Relaxed crystal structures

C2N2S (Cmce), relaxed in r2SCAN+rVV10:
{"group": "Cmce", "cell": {"a": 8.893, "b": 6.993, "c": 12.33}, "sites": [["C", "16g", 0.1408, 0.1966, 0.1226], ["N", "16g", 0.2415, 0.092, 0.1198], ["S", "8f", 0, 0.14, 0.6263]]}

In2(CN2)3 (R-3c), relaxed in r2SCAN+rVV10:
{"group": "R-3c", "cell": {"a": 6.049, "c": 28.927}, "sites": [["In", "12c", 0, 0, 0.164], ["C", "18e", 0.3048, 0, 0.25], ["N", "36f", 0.0043, 0.3952, 0.9576]]}

Zr2(CN2)N2 (P-3m1), relaxed in r2SCAN+rVV10:
{"group": "P-3m1", "cell": {"a": 3.541, "c": 8.044}, "sites": [["Zr", "2d", "1/3", "2/3", 0.3346], ["C", "1a", 0, 0, 0], ["N", "2c", 0, 0, 0.1524], ["N", "2d", "1/3", "2/3", 0.6058]]}
